Relaxed structures: AlAs0.8125P0.1875/Al0.3125Ga0.6875As on GaAs(110)

Each layer is strained to the substrate's lattice, and an alloy is one quasirandom cell.

A superlattice of the two layers (Al42As58Ga22P6), relaxed in r2SCAN:
128
Lattice="7.9917 0 0 0 11.302 0 0 0 31.8763" pbc="T T T"
Al 4.001 0.003 0.991
Al 7.987 0.005 0.992
As 1.998 4.241 1.001
As 5.993 4.241 1.019
Al 3.997 5.662 1.002
Al 7.991 5.662 1.001
As 1.998 9.891 1.017
As 5.994 9.889 1.006
As 4.005 1.396 3.003
As 7.983 1.396 3.004
Al 1.998 2.803 2.988
Al 5.994 2.839 3.038
As 4.004 7.077 3.004
As 7.984 7.076 3.004
Al 1.998 8.495 3.041
Al 5.994 8.507 3.031
As 1.998 4.24 4.963
P 5.994 4.237 4.97
Al 4.039 5.612 4.965
Al 7.949 5.612 4.965
P 1.998 9.891 4.97
P 5.994 9.892 4.969
Al 0 11.226 4.967
Al 3.996 11.226 4.966
As 4.004 1.401 6.926
As 7.983 1.401 6.926
Al 1.998 2.808 6.94
Al 5.994 2.843 6.903
As 4.002 7.076 6.928
As 7.985 7.076 6.928
Al 1.998 8.496 6.9
Al 5.994 8.505 6.906
Al 4.002 0.005 8.933
Al 7.985 0.005 8.933
As 1.998 4.239 8.934
As 5.994 4.238 8.933
Al 3.998 5.667 8.934
Al 7.989 5.667 8.934
As 1.998 9.887 8.933
As 5.994 9.887 8.933
As 4.004 1.4 10.941
As 7.983 1.4 10.94
Al 1.998 2.807 10.927
As 4.002 7.076 10.94
As 7.985 7.076 10.94
Al 5.994 2.842 10.963
Al 1.998 8.495 10.966
Al 5.994 8.505 10.961
As 1.998 4.24 12.905
P 5.994 4.237 12.896
Al 4.039 5.612 12.903
Al 7.949 5.612 12.903
P 1.998 9.889 12.897
P 5.994 9.89 12.899
Al 0 11.225 12.9
Al 3.996 11.226 12.901
Al 5.994 2.838 14.825
Al 1.998 8.491 14.825
Al 5.994 8.503 14.839
As 4.006 1.396 14.865
As 7.982 1.396 14.863
Al 1.998 2.799 14.875
As 4.003 7.076 14.862
As 7.984 7.075 14.863
As 5.993 4.235 16.848
Al 3.999 0 16.875
Al 7.989 0.003 16.874
As 1.998 4.236 16.864
Ga 3.998 5.657 16.871
Ga 7.989 5.657 16.872
As 1.997 9.889 16.852
As 5.994 9.89 16.864
As 0.001 1.417 18.872
As 3.995 1.417 18.871
Ga 1.998 2.838 18.876
Ga 5.993 2.834 18.866
As 0.004 7.068 18.873
As 3.993 7.066 18.871
Al 2 8.483 18.862
Ga 5.993 8.473 18.868
Al 0 0.009 20.873
Ga 3.998 0.004 20.873
As 1.998 4.244 20.877
As 5.994 4.242 20.869
Ga 3.997 5.656 20.871
Ga 7.991 5.655 20.871
As 1.995 9.893 20.865
As 5.997 9.892 20.867
As 0.001 1.415 22.873
As 3.994 1.415 22.875
Al 1.997 2.829 22.871
Ga 5.993 2.83 22.869
As -0.001 7.066 22.872
As 3.996 7.065 22.872
Ga 1.999 8.48 22.87
Ga 5.992 8.479 22.871
Al 7.991 0.003 24.871
As 1.999 4.241 24.869
As 5.993 4.24 24.871
Ga 3.997 5.655 24.873
Ga 7.991 5.654 24.873
As 1.997 9.893 24.874
As 5.995 9.892 24.874
Al 3.997 11.3 24.87
As 0 1.413 26.872
As 3.996 1.414 26.869
Ga 1.998 2.835 26.872
Ga 5.993 2.831 26.875
As 0.002 7.068 26.872
As 3.994 7.067 26.871
Al 1.999 8.481 26.874
Ga 5.993 8.474 26.873
Al -0.001 0.01 28.876
Ga 3.998 0.004 28.873
As 1.998 4.243 28.872
As 5.994 4.241 28.877
Ga 3.997 5.655 28.868
Ga 7.991 5.655 28.868
As 1.995 9.894 28.876
As 5.997 9.892 28.873
As 0.002 1.419 30.873
As 3.992 1.419 30.873
Al 1.997 2.837 30.873
Ga 5.992 2.833 30.882
As 0.001 7.064 30.872
As 3.995 7.063 30.873
Ga 1.999 8.484 30.881
Ga 5.992 8.479 30.875
